Relaxed structures from a DFT study of interstitial O in amorphous In-Ga-Zn oxide (In:Ga:Zn = 1:2:1)

They can include metastable forms and reference structures, such as a clean host or a free molecule. Learned potentials proposed many of the starting structures, and made any amorphous part.

A periodic cell (Ga36In18O100Zn18, charge -2), relaxed in HSE06:
172
Lattice="12.8074 0 0 0 12.8074 0 0 0 12.8074" pbc="T T T"
O 11.437 2.51 0.084
O 2.686 11.644 0.142
Ga 6.972 1.94 0.184
O 4.049 8.358 0.183
O 11.487 10.105 0.247
Ga 1.29 5.675 0.333
O 10.081 12.678 0.258
Zn 5.831 9.422 0.42
O 8.666 2.53 0.57
In 4.701 6.076 0.567
Ga 8.308 12.088 0.56
O 6.879 6.507 0.7
O 8.481 10.239 0.692
O 2.649 1.793 0.814
Ga 11.066 5.666 0.833
O 5.614 11.389 0.781
O 11.168 7.56 0.936
O 0.43 12.638 0.855
O 1.078 9.161 1.212
O 5.657 1.595 1.338
O 2.698 6.178 1.408
O 12.741 5.364 1.545
In 4.174 2.973 1.635
Zn 11.929 1.299 1.655
Ga 2.014 0.373 1.812
O 9.62 5.092 1.787
In 12.499 10.876 1.949
O 5.242 4.701 2.042
Ga 9.24 3.291 2.138
Zn 8.099 6.331 2.119
O 6.433 8.992 2.246
O 7.856 12.752 2.196
In 2.573 8.007 2.422
Ga 8.139 9.548 2.379
In 5.708 12.535 2.592
Ga 10.851 7.934 2.739
O 9.033 7.968 2.745
O 10.731 2.467 2.797
O 3.478 12.584 2.779
O 11.346 12.484 2.917
O 0.773 1.287 3.046
O 11.428 9.563 3.298
Zn 9.455 12.682 3.306
Zn 0.411 5.711 3.386
O 3.31 9.687 3.381
O 3.239 2.821 3.493
O 7.991 3.1 3.451
O 4.505 7.146 3.531
O 1.006 11.499 3.469
Ga 5.537 5.519 3.613
O 8.832 10.631 3.749
O 7.334 5.854 3.878
O 11.604 6.74 3.887
Ga 1.488 2.702 3.994
In 5.224 9.096 3.979
Ga 2.759 11.348 3.998
O 0.177 3.957 4.104
O 5.786 1.092 4.235
O 1.74 6.948 4.221
O 6.031 11.019 4.178
Ga 11.368 3.075 4.399
Ga 12.638 12.775 4.354
Ga 7.458 1.723 4.594
Ga 10.474 10.191 4.762
O 8.9 0.647 5.007
Zn 8.205 4.342 5.046
O 4.674 4.776 5.026
O 10.198 4.32 5.114
Zn 3.445 6.34 5.092
In 4.01 1.73 5.152
Ga 7.575 10.501 5.226
O 11.865 1.539 5.299
Zn 7.84 7.051 5.328
Ga 10.935 5.944 5.432
O 6.803 8.664 5.442
O 11.319 11.625 5.517
O 3.523 12.347 5.459
O 1.856 2.157 5.691
In 0.631 7.854 5.849
O 1.419 9.76 5.831
O 7.165 2.922 6.003
O 9.632 7.063 6.025
O 0.735 12.413 6.043
O 9.169 9.847 6.089
O 11.681 9.09 6.154
O 4.405 9.598 6.241
Zn 5.054 11.525 6.33
O 12.45 6.156 6.416
In 10.401 0.512 6.609
O 7.331 5.591 6.643
Ga 12.768 10.778 6.62
O 6.953 11.564 6.582
O 4.292 6.831 6.772
Ga 0.417 1.766 6.889
In 5.617 4.317 6.855
O 4.493 2.545 6.976
Ga 10.091 8.546 6.976
Zn 2.363 12.492 7.042
Ga 2.799 9.367 7.129
O 12.427 3.494 7.241
In 5.777 8.177 7.272
O 9.656 2.163 7.741
Zn 7.745 2.359 7.738
O 2.11 4.888 7.739
O 1.926 7.788 7.658
Ga 0.291 5.078 7.815
O 12.096 0.777 7.971
Zn 2.918 3.133 7.964
O 2.047 1.316 8.107
O 2.346 10.838 8.094
O 9.545 12.122 8.121
Ga 3.294 6.239 8.236
Ga 7.752 11.938 8.159
Zn 10.765 3.58 8.426
Ga 8.014 5.705 8.434
O 4.776 12.166 8.381
O 7.378 7.527 8.53
O 12.56 10.374 8.524
O 4.717 5 8.634
O 9.849 5.407 8.638
O 7.271 3.94 8.799
O 10.042 8.595 8.78
O 7.39 0.806 8.905
O 4.715 8.976 8.88
O 12.587 6.133 9.254
O 7.071 10.647 9.303
Zn 9.587 0.936 9.354
Ga 5.16 10.707 9.407
In 3.522 0.682 9.487
Ga 11.257 9.734 9.666
Ga 1.317 10.756 9.661
Zn 12.472 1.317 9.776
O 11.986 3.227 9.9
In 8.12 8.978 9.927
O 3.488 2.779 9.977
O 3.057 6.76 10
In 1.107 7.472 10.081
In 10.653 6.541 10.219
O 2.31 12.121 10.379
Zn 6.484 0.844 10.536
Ga 7.94 3.73 10.543
In 4.881 4.281 10.579
O 8.034 5.543 10.646
O 9.229 2.508 10.67
O 1.894 9.311 10.697
O 10.851 0.53 10.767
In 4.468 8.132 10.826
O 11.916 8.372 10.788
O 9.968 10.48 10.777
O 4.634 10.415 11.131
O 12.771 11.36 11.079
O 4.745 0.508 11.207
O 0.941 1.396 11.259
O 6.465 2.946 11.404
O 5.375 6.185 11.367
O 9.14 7.738 11.364
O 6.595 8.54 11.431
Ga 12.101 3.689 11.615
Ga 11.052 11.723 11.724
In 2.388 2.746 11.79
Ga 7.276 6.795 11.76
O 11.078 5.259 11.865
Ga 1.244 12.492 11.899
O 1.024 4.269 12.014
O 7.558 0.387 12.101
Ga 9.972 1.63 12.154
O 0.873 7.147 12.174
Ga 4.416 11.871 12.283
O 3.903 4.1 12.525
Zn 9.781 9.2 12.472
Zn 2.484 9.675 12.576
Ga 12.537 8.509 12.712
